Relaxed structures from a DFT study of Si on C's site next to interstitial H in C (Fd-3m)

They can include metastable forms, forms that only their symmetry keeps from distorting, and reference structures, such as a clean host or a free molecule. Many lattices were held, and may come from another functional. Learned potentials proposed many of the starting structures, and made any amorphous part.

A supercell with the defect (215 C, 1 H and 1 Si atoms, charge +1), relaxed in r2SCAN:
217
Lattice="0 0 10.6793 0 -10.6793 0 10.6793 0 0" pbc="T T T"
C 9.222 -1.128 0.256
C 0.453 -10.221 0.447
C 3.99 -10.22 0.445
C 7.526 -10.188 0.426
C 2.224 -8.455 0.445
C 5.772 -8.443 0.441
C 9.343 -8.448 0.44
C 0.459 -6.689 0.447
C 3.993 -6.686 0.442
C 7.564 -6.677 0.443
C 2.236 -4.907 0.447
C 5.753 -4.927 0.432
C 4.002 -3.115 0.445
Si 7.561 -3.116 0.447
C 2.228 -1.335 0.446
C 9.382 -4.932 0.459
C 0.477 -3.142 0.453
C 5.745 -1.297 0.452
H 9.516 -1.802 1.135
C 3.108 -9.34 1.334
C 6.655 -9.322 1.333
C 10.236 -9.337 1.332
C 1.342 -7.572 1.335
C 4.888 -7.563 1.334
C 8.455 -7.565 1.335
C 3.118 -5.793 1.338
C 6.676 -5.792 1.334
C 10.262 -5.814 1.338
C 4.888 -4.006 1.335
C 3.117 -2.226 1.339
C 1.341 -0.45 1.335
C 4.868 -0.418 1.333
C 8.407 -0.378 1.311
C 8.575 -4.106 1.443
C 1.365 -4.033 1.35
C 6.567 -2.117 1.433
C 10.408 -2.386 1.496
C 2.224 -10.234 2.227
C 5.776 -10.221 2.226
C 9.344 -10.226 2.214
C 0.448 -8.456 2.226
C 4.002 -8.454 2.226
C 7.561 -8.449 2.224
C 2.231 -6.683 2.229
C 5.785 -6.676 2.226
C 9.351 -6.686 2.231
C 0.467 -4.92 2.241
C 4.008 -4.899 2.228
C 2.243 -3.124 2.236
C 3.997 -1.33 2.23
C 7.551 -1.3 2.244
C 7.58 -4.927 2.259
C 9.406 -3.186 2.315
C 5.752 -3.102 2.258
C 0.486 -1.349 2.261
C 1.335 -9.347 3.115
C 4.891 -9.34 3.117
C 8.453 -9.34 3.115
C 3.117 -7.568 3.117
C 6.674 -7.565 3.117
C 10.239 -7.571 3.118
C 1.348 -5.8 3.125
C 4.898 -5.786 3.116
C 8.457 -5.811 3.14
C 3.123 -4.012 3.125
C 6.677 -4.004 3.124
C 1.369 -2.238 3.149
C 4.874 -2.224 3.139
C 8.469 -2.227 3.129
C 10.232 -0.454 3.114
C 3.114 -0.443 3.119
C 6.676 -0.419 3.134
C 10.278 -4.047 3.18
C 0.446 -10.236 4.002
C 4.004 -10.232 4.005
C 7.564 -10.222 4.013
C 2.226 -8.457 4.006
C 5.783 -8.453 4.005
C 9.347 -8.456 4.005
C 0.45 -6.684 4.011
C 4.007 -6.677 4.005
C 7.567 -6.687 4.016
C 2.233 -4.902 4.012
C 5.786 -4.896 4.008
C 9.354 -4.918 4.033
C 0.47 -3.129 4.037
C 4 -3.115 4.02
C 7.568 -3.116 4.01
C 2.238 -1.336 4.02
C 5.782 -1.33 4.011
C 9.349 -1.336 4.011
C 3.114 -9.345 4.895
C 6.674 -9.338 4.896
C 10.235 -9.346 4.892
C 1.338 -7.569 4.897
C 4.894 -7.564 4.894
C 8.455 -7.57 4.898
C 3.119 -5.789 4.898
C 6.675 -5.787 4.897
C 10.241 -5.799 4.91
C 1.35 -4.013 4.913
C 4.895 -4.006 4.899
C 8.459 -4.009 4.902
C 3.118 -2.227 4.907
C 6.675 -2.222 4.896
C 10.242 -2.228 4.903
C 1.336 -0.446 4.896
C 4.893 -0.441 4.896
C 8.455 -0.441 4.895
C 2.225 -10.234 5.784
C 5.781 -10.23 5.78
C 9.346 -10.231 5.78
C 0.446 -8.456 5.784
C 4.004 -8.454 5.783
C 7.563 -8.452 5.78
C 2.227 -6.677 5.786
C 5.783 -6.676 5.782
C 9.348 -6.681 5.789
C 0.451 -4.902 5.793
C 4.005 -4.897 5.785
C 7.565 -4.896 5.785
C 2.231 -3.117 5.791
C 5.784 -3.114 5.783
C 9.348 -3.116 5.787
C 0.449 -1.334 5.785
C 4.005 -1.334 5.786
C 7.564 -1.332 5.781
C 1.335 -9.344 6.673
C 4.891 -9.343 6.671
C 8.453 -9.335 6.662
C 3.114 -7.565 6.674
C 6.673 -7.567 6.666
C 10.235 -7.564 6.674
C 1.337 -5.788 6.679
C 4.893 -5.787 6.67
C 8.455 -5.786 6.672
C 3.113 -4.006 6.674
C 6.673 -4.005 6.67
C 10.239 -4.006 6.675
C 1.342 -2.225 6.672
C 4.89 -2.223 6.669
C 8.455 -2.222 6.668
C 3.114 -0.443 6.673
C 6.67 -0.439 6.664
C 10.237 -0.44 6.668
C 7.559 -10.214 7.54
C 7.562 -6.683 7.549
C 9.346 -1.326 7.549
C 0.445 -10.232 7.56
C 4 -10.232 7.56
C 2.224 -8.454 7.563
C 5.78 -8.451 7.557
C 9.344 -8.447 7.555
C 0.446 -6.675 7.566
C 4.003 -6.675 7.562
C 2.225 -4.897 7.565
C 5.78 -4.898 7.554
C 9.346 -4.894 7.562
C 0.458 -3.113 7.553
C 3.994 -3.116 7.554
C 7.562 -3.112 7.555
C 2.225 -1.333 7.563
C 5.775 -1.33 7.551
C 6.668 -9.335 8.444
C 10.235 -9.33 8.44
C 4.889 -7.565 8.449
C 8.453 -7.56 8.446
C 6.674 -5.806 8.428
C 4.871 -4.004 8.431
C 8.453 -4.002 8.444
C 6.659 -2.22 8.43
C 10.256 -2.221 8.428
C 4.887 -0.441 8.448
C 8.443 -0.411 8.413
C 3.112 -9.343 8.452
C 1.335 -7.564 8.454
C 3.111 -5.787 8.453
C 10.234 -5.783 8.455
C 1.337 -4.004 8.453
C 3.111 -2.223 8.452
C 1.338 -0.441 8.451
C 2.224 -10.232 9.342
C 5.77 -10.222 9.333
C 9.334 -10.198 9.311
C 0.446 -8.452 9.341
C 3.998 -8.452 9.34
C 7.557 -8.441 9.333
C 2.223 -6.677 9.342
C 5.778 -6.68 9.337
C 9.346 -6.675 9.341
C 0.449 -4.894 9.345
C 3.996 -4.899 9.339
C 7.554 -4.927 9.308
C 2.225 -3.116 9.344
C 5.749 -3.124 9.308
C 9.376 -3.092 9.307
C 0.451 -1.332 9.336
C 3.999 -1.332 9.341
C 7.538 -1.286 9.277
C 6.575 -4.108 10.127
C 8.516 -2.098 10.09
C 1.339 -9.34 10.234
C 4.883 -9.335 10.23
C 8.444 -9.32 10.22
C 3.108 -7.569 10.233
C 6.668 -7.56 10.229
C 10.237 -7.565 10.232
C 1.339 -5.789 10.236
C 4.871 -5.806 10.233
C 8.456 -5.793 10.233
C 3.114 -4.007 10.234
C 10.24 -4.005 10.241
C 1.34 -2.221 10.239
C 4.883 -2.223 10.231
C 3.111 -0.441 10.233
C 6.652 -0.421 10.22
C 10.259 -0.394 10.207
